Relaxed surfaces of La2Ir9B6 (P6/mmm)

Miller indices refer to the conventional cell with roughly a = 5.7 Å, c = 8.6 Å. A slab's termination, or an adsorbate's site, needn't be the most stable one. Unless it was free, the lattice is the bulk crystal's, which may come from another functional.

A (10-10) slab (24 B, 36 Ir and 8 La atoms), relaxed in RPBE with the first 34 atoms held:
68
Lattice="5.7491 8.655 0 -5.7491 8.655 0 0 0 23.9381" pbc="T T F"
Ir -2.875 5.732 6.595
Ir 2.875 5.732 6.595
Ir -2.875 8.655 6.572
Ir 2.875 8.655 6.572
Ir -2.875 11.578 6.595
Ir 2.875 11.578 6.595
La 0 1.87 6.686
La 0 6.786 6.686
La 0 10.525 6.686
La 0 15.441 6.686
B -2.875 4.328 8.136
B 2.875 4.328 8.136
B -2.875 7.221 8.073
B 2.875 7.221 8.073
B -2.875 10.09 8.073
B 2.875 10.09 8.073
Ir -1.437 2.917 9.059
Ir 1.437 2.917 9.059
Ir -1.437 5.738 9.059
Ir 1.437 5.738 9.059
Ir -4.312 8.655 9.059
Ir -1.437 8.655 9.059
Ir 1.437 8.655 9.059
Ir 4.312 8.655 9.059
Ir -1.437 11.572 9.059
Ir 1.437 11.572 9.059
Ir -1.437 14.393 9.059
Ir 1.437 14.393 9.059
B 0 1.447 9.889
B 0 4.328 9.889
B 0 7.208 9.889
B 0 10.102 9.889
B 0 12.983 9.889
B 0 15.863 9.889
Ir 0 2.905 11.502
Ir 0 5.75 11.502
La -2.862 6.891 11.488
La 2.862 6.891 11.488
Ir 0 8.678 11.547
La -2.887 10.42 11.488
La 2.887 10.42 11.488
Ir 0 11.582 11.527
Ir 0 14.383 11.527
Ir 0 17.287 11.547
B 0 1.524 13.19
B 0 7.131 13.19
B 0 10.115 13.207
B 0 12.983 13.245
B 0 15.85 13.207
B -2.821 4.327 13.651
B 2.821 4.327 13.651
Ir -4.291 8.655 13.997
Ir -1.459 8.655 13.997
Ir 1.459 8.655 13.997
Ir 4.291 8.655 13.997
Ir -1.476 11.522 13.983
Ir 1.476 11.522 13.983
Ir -1.477 14.444 13.983
Ir 1.477 14.444 13.983
Ir -1.41 2.88 14.139
Ir 1.41 2.88 14.139
Ir -1.41 5.775 14.139
Ir 1.41 5.775 14.139
B -2.861 7.21 14.636
B 2.861 7.21 14.636
B -2.888 10.1 14.636
B 2.888 10.1 14.636
B 0 4.327 14.805

A (10-10) slab with O2H added as an adsorbate (24 B, 1 H, 36 Ir, 8 La and 2 O atoms), relaxed in RPBE with the first 34 atoms held:
71
Lattice="5.7491 8.655 0 -5.7491 8.655 0 0 0 23.9381" pbc="T T F"
B -2.875 7.227 6.776
B 2.875 7.227 6.776
B -2.875 10.084 6.776
B 2.875 10.084 6.776
Ir -1.447 2.852 7.385
Ir 1.447 2.852 7.385
Ir -1.447 5.803 7.385
Ir 1.447 5.803 7.385
Ir -4.298 8.655 7.409
Ir -1.451 8.655 7.409
Ir 1.451 8.655 7.409
Ir 4.298 8.655 7.409
Ir -1.447 11.507 7.385
Ir 1.447 11.507 7.385
Ir -1.447 14.458 7.385
Ir 1.447 14.458 7.385
B -2.875 4.328 7.683
B 2.875 4.328 7.683
B 0 1.456 8.219
B 0 4.328 8.162
B 0 7.199 8.219
B 0 10.111 8.219
B 0 12.983 8.162
B 0 15.854 8.219
Ir 0 0 9.889
Ir 0 2.917 9.889
Ir 0 5.738 9.889
La -2.875 6.875 9.889
La 2.875 6.875 9.889
Ir 0 8.655 9.889
La -2.875 10.435 9.889
La 2.875 10.435 9.889
Ir 0 11.572 9.889
Ir 0 14.393 9.889
B 0.006 1.432 11.59
B 0.002 4.316 11.569
B -0.001 7.212 11.568
B 0 10.098 11.568
B 0.005 12.99 11.566
B 0.005 15.88 11.586
Ir -1.439 2.895 12.329
Ir 1.456 2.903 12.321
Ir -1.438 5.728 12.324
Ir 1.448 5.731 12.315
Ir -1.424 8.654 12.344
Ir 1.444 8.656 12.315
Ir -1.435 11.578 12.323
Ir 1.449 11.579 12.316
Ir -1.44 14.407 12.325
Ir 1.449 14.41 12.325
Ir -4.293 8.658 12.373
Ir 4.304 8.655 12.366
B -2.87 4.32 13.259
B 2.876 4.335 13.259
B 2.879 7.215 13.342
B -2.887 7.212 13.36
B -2.886 10.101 13.359
B 2.886 10.088 13.351
La 0.002 6.801 14.733
La 0.016 10.527 14.743
Ir -2.847 5.7 14.805
Ir 2.87 5.729 14.809
Ir 2.708 8.648 14.833
Ir -2.652 8.657 14.835
Ir -2.82 11.614 14.808
Ir 2.853 11.584 14.805
La -0.007 15.418 14.827
La 0.051 1.925 14.893
O -5.439 8.639 16.274
H 4.243 9.117 16.878
O 5.15 9.437 17.16
